Relaxed surfaces of CaMg2As2 (P-3m1)

Miller indices refer to the conventional cell with roughly a = 4.3 Å, c = 7.1 Å. A slab's termination, or an adsorbate's site, needn't be the most stable one. Unless it was free, the lattice is the bulk crystal's, which may come from another functional.

A (10-11) slab (10 As, 5 Ca and 10 Mg atoms), relaxed in r2SCAN:
25
Lattice="4.3475 0 0 2.1737 8.051 0 0 0 30.3317" pbc="T T F"
Mg 2.172 1.712 7.778
As 4.346 0.382 8.184
Ca 4.347 6.238 8.599
As 2.174 4.135 8.728
Mg 4.347 2.873 9.544
Mg 2.173 8.04 10.821
As 4.345 6.711 11.557
Ca 2.173 4.524 11.826
As 4.349 2.368 12.137
Mg 2.174 1.059 12.851
Mg 4.347 6.248 14.164
As 2.172 4.94 14.882
Ca 4.347 2.769 15.166
As 2.175 0.599 15.45
Mg 2.174 7.341 16.168
Mg 2.173 4.479 17.481
As 4.346 3.17 18.195
Ca 2.174 1.014 18.506
As 2.176 6.878 18.774
Mg 4.349 5.549 19.511
Mg 4.348 2.665 20.788
As 2.173 1.403 21.604
Ca 2.174 7.351 21.733
As 4.349 5.156 22.148
Mg 2.175 3.826 22.554

A (0001) slab (4 As, 2 Ca and 4 Mg atoms), relaxed in r2SCAN:
10
Lattice="4.3475 0 0 -2.1737 3.765 0 0 0 27.3486" pbc="T T F"
Mg 2.174 1.255 7.673
As 0 2.51 8.28
Ca 0 0 10.129
As 2.174 1.255 11.904
Mg 0 2.51 12.721
Mg 2.174 1.255 14.628
As 0 2.51 15.445
Ca 0 0 17.22
As 2.174 1.255 19.069
Mg 0 2.51 19.675

A (10-12) slab (24 As, 12 Ca and 24 Mg atoms), relaxed in r2SCAN:
60
Lattice="8.6949 0 0 0 10.3607 0 0 0 30.5364" pbc="T T F"
Ca 0 0.472 7.733
As 2.107 2.29 7.889
As 6.588 2.29 7.889
Mg 0 3.782 7.928
Mg 4.347 3.475 7.956
As 4.347 5.512 9.618
As 0 5.652 9.689
Mg 2.143 4.101 9.988
Mg 6.552 4.101 9.988
Mg 2.277 0.922 10.182
Mg 6.418 0.922 10.182
Ca 2.241 7.567 10.218
Ca 6.453 7.567 10.218
As 0 9.764 10.404
As 4.347 9.72 10.552
As 2.178 2.732 12.251
As 6.516 2.732 12.251
Mg 0 1.284 12.441
Mg 4.347 1.237 12.527
Ca 0 4.877 12.697
Ca 4.347 4.86 12.659
Mg 0 8.506 12.813
Mg 4.347 8.509 12.89
As 2.167 7.028 13.135
As 6.528 7.028 13.135
As 0 0.017 14.777
As 4.347 0.011 14.867
Mg 2.164 8.908 15.095
Mg 6.531 8.908 15.095
Ca 2.168 2.152 15.268
Ca 6.527 2.152 15.268
Mg 2.164 5.756 15.441
Mg 6.531 5.756 15.441
As 4.347 4.293 15.669
As 0 4.287 15.759
As 2.167 7.637 17.401
As 6.528 7.637 17.401
Mg 4.347 6.155 17.646
Mg 0 6.158 17.723
Ca 0 9.787 17.839
Ca 4.347 9.804 17.878
Mg 4.347 3.066 18.009
Mg 0 3.019 18.096
As 2.178 1.572 18.285
As 6.516 1.572 18.285
As 4.347 4.944 19.984
As 0 4.901 20.132
Ca 2.241 7.097 20.318
Ca 6.453 7.097 20.318
Mg 2.277 3.382 20.354
Mg 6.418 3.382 20.354
Mg 2.143 0.202 20.548
Mg 6.552 0.202 20.548
As 0 9.012 20.847
As 4.347 9.152 20.918
Mg 0 0.522 22.609
Mg 4.347 0.829 22.58
As 2.107 2.014 22.647
As 6.588 2.014 22.647
Ca 0 3.831 22.803

A (20-21) slab (24 As, 12 Ca and 24 Mg atoms), relaxed in r2SCAN:
60
Lattice="8.6949 0 0 2.1737 14.7225 0 0 0 25.9394" pbc="T T F"
Mg 8.72 10.037 7.847
Ca 2.18 14.25 7.776
Mg 4.322 10.032 7.875
As 4.296 12.562 8.291
As 8.746 12.571 8.259
As 6.526 8.857 8.511
As 2.168 8.787 8.573
Mg 6.53 11.678 9.222
Ca 4.356 6.842 9.414
Ca 8.683 6.863 9.433
Mg 2.162 11.469 9.391
Mg 2.231 2.32 9.639
Mg 6.46 2.31 9.663
As 2.178 4.861 10.027
As 6.515 4.853 10.039
As 8.7 1.125 10.224
As 4.337 1.108 10.368
Mg 4.339 3.815 11.147
Mg 8.701 3.841 11.077
Ca 4.378 13.689 11.121
Ca 8.664 13.694 11.107
Mg 2.171 9.051 11.238
Mg 6.522 9.114 11.153
As 6.528 11.701 11.94
As 2.164 11.681 12.02
As 4.365 7.944 12.172
As 8.675 7.976 12.231
Mg 4.359 10.563 12.948
Mg 8.709 1.25 12.964
Mg 4.335 1.271 12.992
Ca 2.177 5.911 12.971
Ca 6.518 5.923 12.968
Mg 8.68 10.584 12.976
As 8.714 3.858 13.709
As 4.33 3.89 13.768
As 6.531 0.153 13.919
As 2.167 0.133 14
Mg 6.524 2.783 14.701
Mg 2.173 2.72 14.787
Mg 4.356 8.019 14.792
Ca 2.205 12.862 14.832
Ca 6.491 12.867 14.818
Mg 8.689 7.993 14.862
As 4.358 10.726 15.572
As 8.69 10.709 15.715
As 2.18 6.981 15.9
As 6.517 6.973 15.913
Mg 2.235 9.524 16.276
Mg 6.464 9.514 16.301
Mg 6.533 0.365 16.549
Ca 4.339 4.992 16.526
Ca 8.707 4.971 16.507
Mg 2.165 0.156 16.718
As 2.169 2.977 17.429
As 6.527 3.047 17.366
As 6.573 13.994 17.649
As 2.123 13.985 17.681
Mg 4.373 1.802 18.064
Mg 8.67 1.797 18.092
Ca 8.688 12.306 18.163
